Relaxed structures: Fm-3m PaN(100) on Fm-3m Al(100)

5 cells of PaN(100) on 8 of Al(100), with [031] along [001]; the film is strained by +1.9% and +1.9% in the plane and −1.6% along its normal. The learned potential PET-MAD placed the film on the substrate, for up to three pairs of terminations. DFT then relaxed up to 6 Å on each side of the interface, with the rest of the substrate held and the rest of the film rigid, and the same atoms of each slab alone.

The interface (48 Al, 25 N and 25 Pa atoms), relaxed in r2SCAN+rVV10:
98
Lattice="5.6254 5.6254 0 -5.6254 5.6254 0 0 0 35.84" pbc="T T F"
Al 1.404 1.403 6.609
Al -1.409 4.216 6.609
Al 1.404 4.216 6.609
Al 4.217 4.216 6.609
Al -1.409 7.028 6.609
Al 1.404 7.028 6.609
Al 4.217 7.028 6.609
Al 1.404 9.841 6.609
Al -0.003 2.811 8.639
Al 2.81 2.811 8.639
Al -2.815 5.624 8.639
Al -0.002 5.624 8.639
Al 2.81 5.624 8.639
Al 5.623 5.624 8.639
Al -0.002 8.436 8.639
Al 2.81 8.436 8.639
Al -1.407 1.406 10.652
Al 1.406 1.406 10.652
Al -4.219 4.219 10.652
Al -1.407 4.219 10.652
Al 1.406 4.219 10.652
Al 4.219 4.219 10.652
Al -1.407 7.032 10.652
Al 1.406 7.032 10.652
Al -2.804 2.811 12.713
Al 0.002 2.812 12.73
Al 2.809 2.808 12.713
Al -2.81 5.622 12.701
Al 0.001 5.63 12.714
Al 2.816 5.621 12.725
Al 0.002 8.436 12.731
Al 0.004 11.243 12.713
Al 1.389 1.435 14.701
Al -1.379 4.189 14.706
Al 1.415 4.247 14.736
Al 4.191 4.218 14.735
Al -1.371 7.049 14.707
Al 1.44 7.021 14.737
Al 4.218 6.998 14.735
Al 1.383 9.817 14.701
Al -2.81 5.627 16.497
Al 0.008 2.801 16.745
Al 2.791 2.872 16.72
Al 0.07 5.642 16.731
Al 5.576 5.587 16.699
Al 0.014 8.426 16.745
Al 2.846 8.379 16.712
Al 2.846 5.61 17.498
Pa -0.521 1.138 19.537
Pa 0.632 4.395 19.53
Pa -2.756 5.576 19.544
N 2.869 5.597 19.489
Pa 1.677 7.821 19.534
Pa -1.579 8.979 19.535
N 1.793 2.129 19.737
N -1.675 3.41 19.737
N -0.598 6.665 19.737
N 0.681 10.144 19.735
N -2.757 5.584 21.93
N -0.502 1.083 21.953
Pa 1.75 2.216 22.028
Pa -1.641 3.324 22.027
N 0.609 4.456 21.952
Pa 2.864 5.584 21.974
Pa -0.499 6.699 22.027
N 1.741 7.839 21.954
N -1.633 8.951 21.952
Pa 0.609 10.089 22.028
Pa -0.512 1.083 24.433
N 1.738 2.208 24.433
N -1.637 3.333 24.433
Pa 0.613 4.458 24.433
Pa -2.762 5.583 24.433
N 2.863 5.583 24.433
N -0.512 6.708 24.433
Pa 1.738 7.833 24.433
Pa -1.637 8.958 24.433
N 0.613 10.083 24.433
Pa 1.728 2.203 26.849
Pa -1.647 3.328 26.849
Pa 2.853 5.578 26.849
Pa -0.522 6.703 26.849
Pa 0.603 10.078 26.849
N -0.532 1.087 26.939
N 0.593 4.463 26.939
N -2.783 5.588 26.939
N 1.718 7.838 26.939
N -1.658 8.963 26.939
Pa -0.535 1.082 29.196
Pa 0.59 4.457 29.196
Pa -2.785 5.583 29.196
Pa 1.715 7.833 29.196
Pa -1.66 8.958 29.196
N 1.645 2.226 29.269
N -1.73 3.351 29.269
N 2.771 5.601 29.269
N -0.605 6.726 29.269
N 0.52 10.101 29.269

The strained slab of Fm-3m PaN(100) alone (25 N and 25 Pa atoms), relaxed in r2SCAN+rVV10:
50
Lattice="5.6254 5.6254 0 -5.6254 5.6254 0 0 0 23.04" pbc="T T F"
N 1.774 2.181 6.625
N -1.601 3.307 6.625
N 2.899 5.557 6.625
N -0.476 6.682 6.625
N 0.648 10.057 6.625
Pa -0.472 1.056 6.727
Pa 0.653 4.431 6.727
Pa -2.722 5.557 6.727
Pa 1.778 7.807 6.727
Pa -1.597 8.932 6.727
N -0.468 1.055 9.07
Pa 1.781 2.181 9.11
Pa -1.595 3.306 9.11
N 0.657 4.431 9.07
N -2.718 5.555 9.07
Pa 2.905 5.556 9.11
Pa -0.47 6.681 9.11
N 1.783 7.806 9.07
N -1.593 8.931 9.07
Pa 0.655 10.057 9.11
Pa -0.469 1.055 11.518
N 1.781 2.18 11.518
N -1.594 3.305 11.518
Pa 0.656 4.43 11.518
Pa -2.719 5.556 11.518
N 2.906 5.556 11.518
N -0.469 6.681 11.518
Pa 1.781 7.806 11.518
Pa -1.594 8.931 11.518
N 0.656 10.056 11.518
Pa 1.771 2.175 13.933
Pa -1.604 3.3 13.933
Pa 2.896 5.55 13.933
Pa -0.479 6.675 13.933
Pa 0.646 10.051 13.933
N -0.489 1.06 14.023
N 0.635 4.435 14.023
N -2.74 5.56 14.023
N 1.761 7.81 14.023
N -1.615 8.935 14.023
Pa -0.492 1.055 16.28
Pa 0.633 4.43 16.28
Pa -2.742 5.555 16.28
Pa 1.758 7.805 16.28
Pa -1.617 8.93 16.28
N 1.688 2.198 16.354
N -1.687 3.323 16.354
N 2.813 5.574 16.354
N -0.562 6.699 16.354
N 0.563 10.074 16.354
